Relaxed structures: Cmcm TiSi2(021) on Pnma YAlO3(001)

3 cells of TiSi2(021) on 2 of YAlO3(001), with [3-12] along [110]; the film is strained by +0.5% and −3.6% in the plane and +0.5% along its normal. The learned potential PET-MAD placed the film on the substrate, for up to three pairs of terminations. DFT then relaxed up to 6 Å on each side of the interface, with the rest of the substrate held and the rest of the film rigid, and the same atoms of each slab alone.

The interface (28 Al, 84 O, 48 Si, 24 Ti and 28 Y atoms), relaxed in r2SCAN+rVV10:
212
Lattice="5.3082 7.3587 0 -5.3082 7.3587 0 0 0 44.8" pbc="T T F"
O 1.718 3.551 7.117
O -3.591 7.488 7.119
O 1.717 7.488 7.119
O 1.718 10.91 7.117
O 0.017 5.519 7.659
O 0.017 12.878 7.659
Y -2.881 5.521 7.925
Y 2.428 5.521 7.925
Y -2.543 9.202 7.955
Y 2.765 9.202 7.955
Al 0.158 3.725 8.082
Al -5.151 7.313 8.082
Al 0.158 7.313 8.082
Al 0.158 11.084 8.082
O -0.21 1.84 8.152
O -0.21 9.199 8.152
O -1.521 3.954 9.044
O -1.52 7.083 9.046
O 3.788 7.083 9.046
O -1.521 11.312 9.044
O 1.081 3.957 9.635
O -4.226 7.078 9.634
O 1.082 7.078 9.634
O 1.081 11.316 9.635
O -2.796 9.198 10.167
O 2.512 9.198 10.167
Y -0.292 5.519 10.513
Y -0.292 12.878 10.513
Al -2.644 3.677 10.599
Al -2.644 7.36 10.599
Al 2.664 7.36 10.599
Al -2.644 11.036 10.599
Y 0.253 1.84 10.653
Y 0.253 9.198 10.653
O -2.518 5.518 11.024
O 2.791 5.518 11.024
O -1.103 3.342 11.671
O -1.103 7.696 11.671
O 4.205 7.696 11.671
O -1.103 10.7 11.671
O 1.565 3.35 12.141
O -3.743 7.687 12.142
O 1.565 7.687 12.142
O 1.565 10.709 12.141
O 0.111 5.519 12.756
O 0.111 12.878 12.756
Y -2.378 9.198 13.125
Y 2.93 9.198 13.125
Al 0 0 13.186
Al 0 3.679 13.186
Y -2.93 5.519 13.246
Y 2.378 5.519 13.246
Al 0 7.359 13.186
Al 0 11.038 13.186
O -0.111 1.84 13.615
O -0.111 9.198 13.615
O -1.556 4.001 14.252
O -1.556 7.037 14.252
O 3.752 7.037 14.252
O -1.556 11.36 14.252
O 1.098 4.001 14.703
O -4.21 7.037 14.703
O 1.098 7.037 14.703
O 1.098 11.36 14.703
O -2.765 9.198 15.34
O 2.543 9.198 15.34
Y -0.276 5.519 15.709
Y -0.276 12.878 15.709
Y 0.276 1.84 15.831
Al -2.654 3.679 15.77
Al 2.654 3.679 15.77
Al -2.654 7.359 15.77
Al 2.654 7.359 15.77
Y 0.276 9.198 15.831
O -2.543 5.519 16.199
O 2.765 5.519 16.199
O -1.098 3.357 16.836
O -1.098 7.681 16.836
O 4.21 7.681 16.836
O -1.098 10.716 16.836
O 1.556 3.357 17.287
O -3.752 7.681 17.287
O 1.556 7.681 17.287
O 1.556 10.716 17.287
O 0.111 5.519 17.924
O 0.111 12.878 17.924
Y -2.378 9.198 18.293
Y 2.93 9.198 18.293
Al 0 0 18.354
Al 0 3.679 18.354
Y -2.93 5.519 18.415
Y 2.378 5.519 18.415
Al 0 7.359 18.354
Al 0 11.038 18.354
O -0.111 1.84 18.783
O -0.111 9.198 18.783
O -1.564 3.986 19.39
O 3.724 7.018 19.37
O -1.564 7.061 19.394
O -1.566 11.369 19.413
O 1.095 4.004 19.9
O -4.205 7.05 19.864
O 1.101 7.053 19.893
O 1.097 11.322 19.896
O -2.796 9.225 20.532
O 2.557 9.188 20.526
Y -0.299 12.877 20.81
Al -2.631 3.647 20.931
Y -0.277 5.534 20.885
Al -2.648 7.396 20.923
Y 0.252 1.895 21.012
Al 2.652 3.695 20.962
Al 2.67 7.35 20.96
Y 0.304 9.167 21.004
O -2.565 5.528 21.268
O 2.75 5.513 21.413
O 4.308 7.555 21.791
O -1.059 3.52 21.925
O -1.051 7.617 21.934
O -1.085 10.755 21.947
O 1.608 7.645 22.548
O -3.689 7.698 22.518
O 1.594 3.42 22.605
O 1.622 10.688 22.575
O 0.297 12.862 23.09
O 0.082 5.512 23.204
Al 5.281 7.383 23.271
Y -2.806 5.47 23.415
Al -0.027 11.019 23.378
Al -0.109 3.626 23.507
Al -0.05 7.388 23.511
O -0.202 1.811 23.694
Y 2.333 5.495 23.678
Y -2.42 9.263 23.685
Y 2.771 9.11 23.938
O -0.136 9.221 23.866
O 3.88 7.015 24.354
O -1.737 7.144 24.374
O -1.679 3.885 24.545
O -1.383 11.345 24.595
Si 4.338 7.232 26.008
Si -2.368 7.29 25.98
Si 1.151 7.258 25.967
Si -2.401 3.904 26.176
Si 1.073 4.057 26.282
Si -0.857 11.544 26.261
Ti 1.012 1.442 26.973
Ti -0.681 8.906 27.064
Ti 2.799 8.875 27.195
Ti 1.082 13.162 27.194
Ti -0.715 5.811 27.392
Ti 2.771 5.793 27.489
Si -0.706 3.267 27.789
Si -2.507 10.615 27.78
Si 1.037 10.671 27.809
Si -2.499 7.627 28.345
Si 1.019 7.586 28.344
Si 4.599 7.57 28.366
Si -2.518 5.392 29.117
Si -0.689 12.727 29.128
Si 1.012 5.39 29.171
Si 1.036 2.405 29.485
Si -0.714 9.818 29.477
Si 2.802 9.829 29.515
Ti -4.263 7.256 30.182
Ti -0.747 7.282 30.176
Ti 2.807 7.283 30.186
Ti -0.733 4.144 30.464
Ti 2.802 4.137 30.454
Ti 1.041 11.513 30.499
Si -0.735 1.633 31.083
Si -2.5 8.996 31.078
Si 1.031 9.004 31.091
Si -2.502 5.982 31.483
Si 1.036 5.981 31.483
Si -0.733 13.34 31.483
Si -2.502 3.797 32.325
Si 1.037 3.797 32.325
Si -0.733 11.156 32.325
Si -4.272 8.166 32.689
Si -0.733 8.166 32.689
Si 2.806 8.166 32.689
Ti -0.733 5.665 33.307
Ti 2.805 5.665 33.307
Ti 1.036 13.024 33.307
Ti -0.734 2.51 33.587
Ti -2.503 9.869 33.587
Ti 1.036 9.869 33.587
Si -2.5 7.377 34.26
Si 1.039 7.377 34.26
Si 4.578 7.377 34.26
Si -2.505 4.447 34.655
Si 1.034 4.447 34.655
Si -0.735 11.806 34.655
Si 1.036 2.231 35.445
Si -0.734 9.59 35.445
Si 2.805 9.59 35.445
Si -4.271 6.528 35.887
Si -0.732 6.528 35.887
Si 2.807 6.527 35.887
Ti -0.735 4.005 36.446
Ti 2.804 4.005 36.446
Ti 1.035 11.364 36.446
Ti -2.503 8.286 36.736
Ti 1.036 8.286 36.736
Ti 4.575 8.286 36.736
Si -2.502 5.786 37.399
Si 1.036 5.786 37.399
Si -0.733 13.145 37.399
Si 1.034 2.507 37.769
Si -0.735 9.866 37.769
Si 2.804 9.866 37.769

The strained slab of Cmcm TiSi2(021) alone (48 Si and 24 Ti atoms), relaxed in r2SCAN+rVV10:
72
Lattice="5.3082 7.3587 0 -5.3082 7.3587 0 0 0 25.6" pbc="T T F"
Si -2.542 7.276 6.93
Si 0.997 7.276 6.93
Si 4.536 7.276 6.93
Si -2.542 4.046 7.208
Si 0.997 4.046 7.208
Si -0.773 11.405 7.208
Ti 0.997 1.538 7.921
Ti -0.773 8.896 7.921
Ti 2.766 8.896 7.921
Ti -0.772 5.841 8.261
Ti 2.766 5.841 8.261
Ti 0.997 13.199 8.261
Si -0.773 3.308 8.734
Si -2.542 10.667 8.734
Si 0.997 10.667 8.733
Si -2.542 7.593 9.24
Si 0.997 7.593 9.24
Si 4.536 7.593 9.24
Si -2.542 5.376 10.032
Si 0.997 5.376 10.032
Si -0.773 12.735 10.032
Si 0.997 2.448 10.401
Si -0.772 9.807 10.401
Si 2.766 9.807 10.4
Ti -4.311 7.294 11.079
Ti -0.773 7.294 11.079
Ti 2.766 7.294 11.079
Ti -0.772 4.159 11.381
Ti 2.766 4.159 11.381
Ti 0.997 11.518 11.381
Si -0.772 1.651 11.989
Si -2.542 9.009 11.989
Si 0.997 9.009 11.989
Si -2.542 5.999 12.381
Si 0.997 5.999 12.381
Si -0.773 13.358 12.381
Si -2.542 3.815 13.224
Si 0.997 3.815 13.224
Si -0.772 11.174 13.224
Si -4.311 8.183 13.587
Si -0.772 8.183 13.587
Si 2.766 8.183 13.587
Ti -0.773 5.683 14.206
Ti 2.766 5.683 14.206
Ti 0.996 13.042 14.206
Ti -0.773 2.528 14.486
Ti -2.543 9.887 14.486
Ti 0.996 9.887 14.486
Si -2.54 7.395 15.159
Si 0.999 7.395 15.159
Si 4.538 7.395 15.159
Si -2.544 4.465 15.553
Si 0.994 4.465 15.553
Si -0.775 11.823 15.553
Si 0.996 2.249 16.343
Si -0.773 9.607 16.343
Si 2.765 9.608 16.343
Si -4.31 6.545 16.786
Si -0.771 6.545 16.786
Si 2.767 6.545 16.786
Ti -0.774 4.022 17.345
Ti 2.764 4.022 17.345
Ti 0.995 11.381 17.345
Ti -2.543 8.303 17.635
Ti 0.996 8.303 17.635
Ti 4.535 8.303 17.635
Si -2.542 5.804 18.297
Si 0.997 5.804 18.297
Si -0.773 13.163 18.297
Si 0.995 2.525 18.668
Si -0.775 9.884 18.668
Si 2.764 9.884 18.668

The interface (28 Al, 84 O, 48 Si, 24 Ti and 28 Y atoms), relaxed in r2SCAN+rVV10:
212
Lattice="5.3082 7.3587 0 -5.3082 7.3587 0 0 0 44.8" pbc="T T F"
O -1.916 7.465 7.026
O 3.392 7.465 7.026
O 1.704 3.605 7.114
O 1.704 10.964 7.114
O 0.145 5.619 7.626
O 0.145 12.978 7.626
Y -2.851 5.644 7.953
Y 2.457 5.644 7.953
Y -2.548 9.334 8.012
Y 2.76 9.334 8.012
Al 0.192 3.791 8.097
Al -0.358 7.308 8.054
Al 4.95 7.308 8.054
Al 0.192 11.15 8.097
O -0.114 1.831 8.22
O -0.114 9.19 8.22
O -1.508 3.99 8.983
O -1.508 11.349 8.983
O -1.44 6.945 9.408
O 3.868 6.945 9.408
O -4.115 7.127 9.44
O 1.193 7.127 9.44
O 1.087 3.94 9.679
O 1.087 11.298 9.679
O -2.738 9.215 10.24
O 2.57 9.215 10.24
Y -0.212 5.529 10.615
Y -0.212 12.888 10.615
Y 0.251 1.824 10.667
Al -2.646 3.687 10.681
Al -2.647 7.352 10.687
Al 2.661 7.352 10.687
Y 0.251 9.183 10.667
Al -2.647 11.046 10.681
O -2.558 5.495 11.129
O 2.75 5.495 11.129
O -1.076 3.365 11.708
O -1.076 10.724 11.708
O -1.124 7.72 11.807
O 4.185 7.72 11.807
O 1.568 3.343 12.215
O -3.788 7.678 12.151
O 1.52 7.678 12.151
O 1.568 10.701 12.215
O 0.111 5.519 12.833
O 0.111 12.878 12.833
Y -2.378 9.198 13.202
Y 2.93 9.198 13.202
Al 0 0 13.263
Al 0 3.679 13.263
Y -2.93 5.519 13.323
Y 2.378 5.519 13.323
Al 0 7.359 13.263
Al 0 11.038 13.263
O -0.111 1.84 13.692
O -0.111 9.198 13.692
O -1.556 4.001 14.329
O -1.556 7.037 14.329
O 3.752 7.037 14.329
O -1.556 11.36 14.329
O 1.098 4.001 14.78
O -4.21 7.037 14.78
O 1.098 7.037 14.78
O 1.098 11.36 14.78
O -2.765 9.198 15.417
O 2.543 9.198 15.417
Al -2.654 3.679 15.847
Al 2.654 3.679 15.847
Y -0.276 5.519 15.786
Al -2.654 7.359 15.847
Al 2.654 7.359 15.847
Y -0.276 12.878 15.786
Y 0.276 1.84 15.908
Y 0.276 9.198 15.908
O -2.543 5.519 16.276
O 2.765 5.519 16.276
O -1.098 3.357 16.913
O -1.098 7.681 16.913
O 4.21 7.681 16.913
O -1.098 10.716 16.913
O 1.556 3.357 17.364
O -3.752 7.681 17.364
O 1.556 7.681 17.364
O 1.556 10.716 17.364
O 0.111 5.519 18.001
O 0.111 12.878 18.001
Al 0 0 18.431
Al 0 3.679 18.431
Al 0 7.359 18.431
Y -2.378 9.198 18.37
Y 2.93 9.198 18.37
Al 0 11.038 18.431
Y -2.93 5.519 18.491
Y 2.378 5.519 18.491
O -0.111 1.84 18.86
O -0.111 9.198 18.86
O -1.586 4.011 19.448
O -1.545 7.026 19.523
O 3.745 7.062 19.476
O -1.565 11.35 19.462
O 1.104 3.991 19.944
O -4.204 7.03 19.939
O 1.085 7.072 19.994
O 1.094 11.34 19.969
O -2.751 9.179 20.587
O 2.525 9.201 20.602
Y -0.301 5.512 20.907
Al -2.661 7.341 21.033
Al 2.679 7.396 21.012
Al -2.632 11.008 20.989
Al 2.655 11.026 21.026
Y -0.263 12.871 20.963
Y 0.271 1.773 21.084
Y 0.266 9.195 21.096
O 2.751 5.523 21.35
O -2.573 5.501 21.473
O -1.018 3.457 21.88
O 4.221 7.553 22.049
O -1.039 10.783 21.988
O -1.136 7.592 22.165
O -3.754 7.645 22.508
O 1.63 3.358 22.565
O 1.601 10.716 22.641
O 1.608 7.727 22.704
O 0.296 5.532 23.175
O 0.094 12.863 23.247
Al -0.006 3.674 23.334
Y 2.525 5.605 23.492
Al -0.019 0.049 23.603
Al 0.003 7.394 23.588
Al -0.078 10.987 23.583
Y -2.979 5.511 23.71
O -0.111 1.893 23.774
Y -2.56 9.128 23.77
O -0.263 9.176 24.007
Y 2.882 9.277 23.958
O -1.399 4.021 24.425
O -1.763 11.261 24.432
O 3.708 7.145 24.639
O -3.992 7.313 24.955
Si 1.216 11.186 26.025
Si -0.872 3.818 26.069
Si -2.301 11.088 26.058
Si -0.679 6.786 26.178
Si 3.035 7.105 26.269
Si -4.124 6.754 26.55
Ti 1.102 2.202 27.051
Ti -0.592 9.467 27.071
Ti 1.191 5.171 27.317
Ti 2.895 9.505 27.252
Ti -0.651 12.536 27.515
Ti -2.389 5.197 27.577
Si -2.349 7.736 27.841
Si 1.119 7.688 27.828
Si 4.691 7.756 27.894
Si -0.602 3.427 28.436
Si -2.401 10.722 28.428
Si 1.113 10.765 28.404
Si -0.576 5.625 29.216
Si 2.882 5.611 29.21
Si 1.127 12.946 29.26
Si -0.604 8.563 29.536
Si 2.892 8.547 29.582
Si -4.154 8.594 29.573
Ti -2.397 3.725 30.264
Ti 1.149 3.745 30.271
Ti -0.64 11.089 30.256
Ti -2.39 6.874 30.526
Ti 4.676 6.867 30.535
Ti 1.138 6.861 30.563
Si -0.632 2.018 31.158
Si -2.39 9.369 31.159
Si 1.134 9.366 31.167
Si -0.627 5.028 31.561
Si 2.911 5.028 31.561
Si 1.142 12.387 31.561
Si -4.166 7.212 32.404
Si -0.627 7.212 32.404
Si 2.912 7.212 32.404
Si 1.142 2.844 32.767
Si -0.627 10.203 32.767
Si 2.912 10.203 32.767
Ti -2.397 5.344 33.385
Ti 1.142 5.344 33.385
Ti -0.628 12.703 33.385
Ti -0.628 1.141 33.666
Ti -2.397 8.499 33.666
Ti 1.141 8.499 33.666
Si -0.625 3.632 34.339
Si -2.394 10.991 34.339
Si 1.145 10.991 34.339
Si -4.168 6.563 34.733
Si -0.63 6.563 34.733
Si 2.909 6.563 34.733
Si -4.167 8.779 35.523
Si -0.628 8.779 35.523
Si 2.911 8.778 35.523
Si -2.396 4.482 35.966
Si 1.143 4.482 35.966
Si -0.626 11.841 35.966
Ti -2.398 7.005 36.525
Ti 1.14 7.005 36.525
Ti 4.679 7.005 36.525
Ti -0.628 2.724 36.815
Ti -2.397 10.083 36.815
Ti 1.141 10.083 36.815
Si -0.627 5.223 37.477
Si 2.911 5.223 37.477
Si 1.142 12.582 37.477
Si -4.168 8.502 37.847
Si -0.629 8.502 37.847
Si 2.909 8.502 37.847
